Relaxed structures: Pnma YScO3(001) on F-43m CdTe(110)

2 cells of YScO3(001) on 3 of CdTe(110), with [010] along [1-1-2]; the film is strained by +1.3% and −1.1% in the plane and +0.1% along its normal. The learned potential PET-MAD placed the film on the substrate, for up to three pairs of terminations. DFT then relaxed up to 6 Å on each side of the interface, with the rest of the substrate held and the rest of the film rigid, and the same atoms of each slab alone.

The interface (30 Cd, 84 O, 28 Sc, 30 Te and 28 Y atoms), relaxed in r2SCAN+rVV10:
200
Lattice="4.6152 6.5269 0 -9.2304 6.5269 0 0 0 56" pbc="T T F"
Te -4.618 5.041 7.592
Te -0.002 5.041 7.592
Te -4.618 11.568 7.592
Cd -2.311 3.733 8.399
Cd 2.304 3.733 8.399
Cd -2.311 10.26 8.399
Cd -4.616 6.459 10.012
Cd -0.001 6.459 10.012
Cd -4.616 12.986 10.012
Te -6.926 8.105 10.141
Te -2.31 8.105 10.141
Te 2.305 8.106 10.141
Cd -2.308 3.264 12.403
Cd 2.308 3.264 12.403
Te -4.615 4.895 12.403
Te 0 4.895 12.403
Cd -2.308 9.79 12.403
Te -4.615 11.422 12.403
Cd 0 0 14.711
Te -2.308 1.632 14.711
Cd -4.615 6.527 14.711
Cd 0 6.527 14.711
Te -6.923 8.159 14.711
Te -2.308 8.159 14.711
Cd -2.308 3.264 17.018
Cd 2.308 3.264 17.018
Te -4.615 4.895 17.018
Te 0 4.895 17.018
Cd -2.308 9.79 17.018
Te -4.615 11.422 17.018
Cd 0 0 19.326
Te -2.308 1.632 19.326
Cd -4.615 6.527 19.326
Cd 0 6.527 19.326
Te -6.923 8.159 19.326
Te -2.308 8.159 19.326
Cd -2.308 3.264 21.633
Cd 2.308 3.263 21.633
Te -4.615 4.895 21.633
Te 0 4.895 21.633
Cd -2.308 9.79 21.633
Te -4.615 11.422 21.633
Cd 0 0 23.941
Te -2.308 1.632 23.941
Cd -4.615 6.527 23.941
Cd 0 6.527 23.941
Te -6.923 8.159 23.941
Te -2.308 8.159 23.941
Cd -2.263 10.013 26.024
Te -4.707 11.344 26.104
Te -4.414 4.82 26.222
Cd 2.194 3.299 26.256
Cd -2.208 3.063 26.371
Te -0.098 4.969 26.392
Te -6.749 7.74 28.051
Cd -4.236 6.516 28.446
Cd -0.452 6.921 28.45
Cd -4.505 12.848 28.417
Te -2.553 8.83 28.545
Te 2.36 7.857 28.601
O -3.913 3.264 30.628
O -4.015 6.03 30.632
O -8.598 6.138 30.56
O -1.067 6.605 30.591
O -5.977 10.016 30.67
Y -6.567 7.862 31.119
O 0.77 2.449 31.225
Sc -5.263 4.422 31.439
Sc -2.83 7.588 31.382
Y 0.734 7.77 31.408
Y -4.077 10.628 31.376
Sc -0.61 1.002 31.457
Sc 1.627 4.301 31.533
Y -2.211 4.567 31.514
O 2.361 6.237 31.915
O -2.078 9.493 31.969
O -1.918 2.494 32.399
O -6.363 5.946 32.422
O -4.632 8.288 32.355
O -0.196 4.776 32.523
O -2.446 6.572 33.032
O -4.124 4.308 33.092
O 0.124 0.763 33.285
O 2.157 3.633 33.321
O -4.423 11.079 33.443
O 0.115 7.896 33.463
Y 0.104 2.913 33.94
Y -4.482 6.33 33.987
Sc -0.702 6.001 34.113
Sc -7.66 6.058 34.077
Sc -5.391 9.314 34.109
Sc -3.035 2.798 34.162
Y 3.009 5.846 34.203
Y -1.635 9.112 34.246
O -1.632 4.212 34.808
O -6.29 7.528 34.763
O -3.653 8.714 35.116
O -1.981 11.125 35.139
O 0.972 5.589 35.195
O 2.603 7.878 35.176
O -1.337 7.135 35.774
O 0.335 9.499 35.775
O -5.953 10.399 35.774
O -4.28 12.762 35.775
O 0.662 2.603 36.111
O -3.953 5.866 36.111
Y 0.676 7.486 36.701
Y -3.939 10.749 36.701
Sc -0.753 1.156 36.812
Sc -5.368 4.42 36.812
Sc 1.555 4.421 36.812
Sc -3.06 7.685 36.812
Y -2.182 4.619 36.923
Y -6.797 7.883 36.923
O 2.449 6.236 37.512
O -2.167 9.499 37.512
O -1.84 2.604 37.851
O -0.167 4.969 37.85
O -6.455 5.867 37.851
O -4.783 8.232 37.85
O 0.465 0.971 38.483
O 2.139 3.337 38.483
O -4.15 4.234 38.483
O -2.476 6.6 38.483
O 0.14 7.867 38.822
O -4.475 11.131 38.822
Y 0.126 2.987 39.413
Y -4.489 6.25 39.413
Sc -3.061 2.788 39.522
Sc -7.676 6.051 39.522
Sc -0.753 6.053 39.521
Sc -5.369 9.316 39.521
Y 2.984 5.853 39.63
Y -1.631 9.117 39.63
O -1.647 4.235 40.222
O -6.262 7.498 40.222
O 0.969 5.503 40.56
O 2.642 7.868 40.56
O -3.646 8.767 40.56
O -1.973 11.131 40.56
O -1.337 7.135 41.194
O 0.335 9.499 41.194
O -5.953 10.399 41.194
O -4.28 12.762 41.194
O 0.662 2.603 41.531
O -3.953 5.866 41.531
Y 0.676 7.486 42.121
Y -3.939 10.749 42.121
Sc -0.753 1.156 42.231
Sc -5.368 4.42 42.231
Sc 1.555 4.421 42.231
Sc -3.06 7.685 42.231
Y -2.182 4.619 42.342
Y -6.797 7.883 42.342
O 2.449 6.236 42.931
O -2.167 9.499 42.931
O -1.84 2.604 43.271
O -0.167 4.969 43.27
O -6.455 5.867 43.271
O -4.783 8.232 43.27
O 0.49 1.003 43.877
O 2.116 3.304 43.878
O -4.125 4.266 43.877
O -2.499 6.567 43.878
O 0.133 7.874 44.23
O -4.483 11.137 44.23
Y 0.11 2.995 44.819
Y -4.505 6.258 44.819
Sc -3.104 2.794 44.925
Sc -7.719 6.058 44.925
Sc -0.772 6.089 44.928
Sc -5.388 9.353 44.928
Y 2.988 5.851 45.099
Y -1.628 9.114 45.099
O -1.639 4.231 45.602
O -6.255 7.495 45.602
O -1.917 1.404 45.896
O -6.532 4.667 45.896
O 0.933 5.426 45.895
O -3.683 8.689 45.895
O 0.25 9.548 46.549
O -4.365 12.812 46.549
O -1.406 7.202 46.55
O -6.021 10.465 46.55
O 0.694 2.58 47.354
O -3.922 5.844 47.354
Sc -0.949 1.233 47.635
Sc -5.564 4.497 47.635
Sc 1.418 4.58 47.638
Y 0.614 7.536 47.615
Sc -3.197 7.843 47.638
Y -4.001 10.8 47.615
Y -2.061 4.53 47.686
Y -6.676 7.794 47.686
O 2.458 6.228 48.152
O -2.158 9.492 48.152
O -2.334 2.501 48.414
O -0.24 5.461 48.416
O -6.95 5.764 48.414
O -4.855 8.725 48.416

The strained slab of Pnma YScO3(001) alone (84 O, 28 Sc and 28 Y atoms), relaxed in r2SCAN+rVV10:
140
Lattice="4.6152 6.5269 0 -9.2304 6.5269 0 0 0 32" pbc="T T F"
O -3.812 3.136 7.099
O -8.324 6.272 7.123
O -1.337 6.637 7.1
O -5.795 9.846 7.125
O -4.359 6.148 7.203
Y -6.42 7.605 7.613
O 0.895 2.434 7.681
Y 0.538 7.581 7.788
Sc -0.484 1.002 7.949
Sc 1.786 4.211 7.949
Sc -5.189 4.374 7.867
Sc -2.963 7.522 7.867
Y -4.001 10.792 7.876
O 2.398 6.267 8.03
Y -2.148 4.585 8.053
O -2.16 9.489 8.184
O -1.744 2.554 8.944
O -0.098 4.881 8.943
O -6.377 5.792 9.02
O -4.696 8.168 9.02
O -4.105 4.243 9.556
O -2.478 6.541 9.555
O 0.124 0.763 9.806
O 2.214 3.718 9.805
O 0.102 7.889 9.881
O -4.414 11.083 9.949
Y 0.154 2.958 10.405
Y -4.513 6.257 10.474
Sc -3.007 2.756 10.609
Sc -0.71 6.006 10.607
Sc -7.656 6.059 10.608
Sc -5.373 9.288 10.606
Y 3.033 5.817 10.744
Y -1.631 9.117 10.732
O -1.615 4.209 11.281
O -6.302 7.523 11.287
O -3.626 8.772 11.646
O -1.97 11.112 11.646
O 0.968 5.574 11.683
O 2.574 7.844 11.684
O -1.339 7.132 12.272
O 0.334 9.496 12.272
O -5.954 10.396 12.272
O -4.281 12.759 12.272
O 0.661 2.6 12.609
O -3.954 5.863 12.609
Y 0.675 7.483 13.199
Y -3.94 10.746 13.199
Sc -0.754 1.153 13.309
Sc -5.369 4.417 13.309
Sc 1.554 4.418 13.31
Sc -3.061 7.682 13.31
Y -2.183 4.616 13.42
Y -6.799 7.88 13.42
O 2.447 6.233 14.01
O -2.168 9.496 14.01
O -1.841 2.601 14.349
O -0.169 4.966 14.348
O -6.456 5.865 14.349
O -4.784 8.229 14.348
O 0.464 0.968 14.981
O 2.138 3.334 14.98
O -4.151 4.231 14.981
O -2.477 6.598 14.98
O 0.139 7.864 15.32
O -4.476 11.128 15.32
Y 0.125 2.984 15.91
Y -4.49 6.248 15.91
Sc -3.062 2.785 16.02
Sc -7.677 6.048 16.02
Sc -0.754 6.05 16.019
Sc -5.37 9.313 16.019
Y 2.983 5.851 16.128
Y -1.632 9.114 16.128
O -1.648 4.232 16.72
O -6.263 7.495 16.72
O 0.968 5.5 17.057
O 2.641 7.865 17.058
O -3.648 8.764 17.057
O -1.974 11.128 17.058
O -1.339 7.132 17.691
O 0.334 9.496 17.692
O -5.954 10.396 17.691
O -4.281 12.759 17.692
O 0.661 2.6 18.029
O -3.954 5.863 18.029
Y 0.675 7.483 18.619
Y -3.94 10.746 18.619
Sc -0.754 1.153 18.729
Sc -5.369 4.417 18.729
Sc 1.554 4.418 18.729
Sc -3.061 7.682 18.729
Y -2.183 4.616 18.84
Y -6.799 7.88 18.84
O 2.447 6.233 19.429
O -2.168 9.496 19.429
O -1.841 2.601 19.768
O -0.169 4.966 19.768
O -6.456 5.865 19.768
O -4.784 8.229 19.768
O 0.489 1 20.374
O 2.115 3.301 20.376
O -4.126 4.263 20.374
O -2.5 6.564 20.376
O 0.132 7.871 20.727
O -4.484 11.134 20.727
Y 0.109 2.992 21.316
Y -4.506 6.256 21.316
Sc -3.105 2.791 21.423
Sc -7.72 6.055 21.423
Sc -0.773 6.087 21.425
Sc -5.389 9.35 21.425
Y 2.987 5.848 21.596
Y -1.629 9.111 21.596
O -1.64 4.228 22.1
O -6.256 7.492 22.1
O -1.918 1.401 22.393
O -6.533 4.664 22.393
O 0.932 5.423 22.393
O -3.684 8.686 22.393
O -1.407 7.199 23.048
O 0.249 9.546 23.046
O -6.022 10.462 23.048
O -4.366 12.809 23.046
O 0.693 2.578 23.852
O -3.923 5.841 23.852
Sc -0.95 1.23 24.132
Sc -5.565 4.494 24.132
Sc 1.417 4.577 24.136
Y 0.613 7.533 24.113
Sc -3.198 7.84 24.136
Y -4.002 10.797 24.113
Y -2.062 4.527 24.183
Y -6.678 7.791 24.183
O 2.456 6.226 24.649
O -2.159 9.489 24.649
O -2.336 2.498 24.911
O -0.241 5.458 24.913
O -6.951 5.761 24.911
O -4.856 8.722 24.913
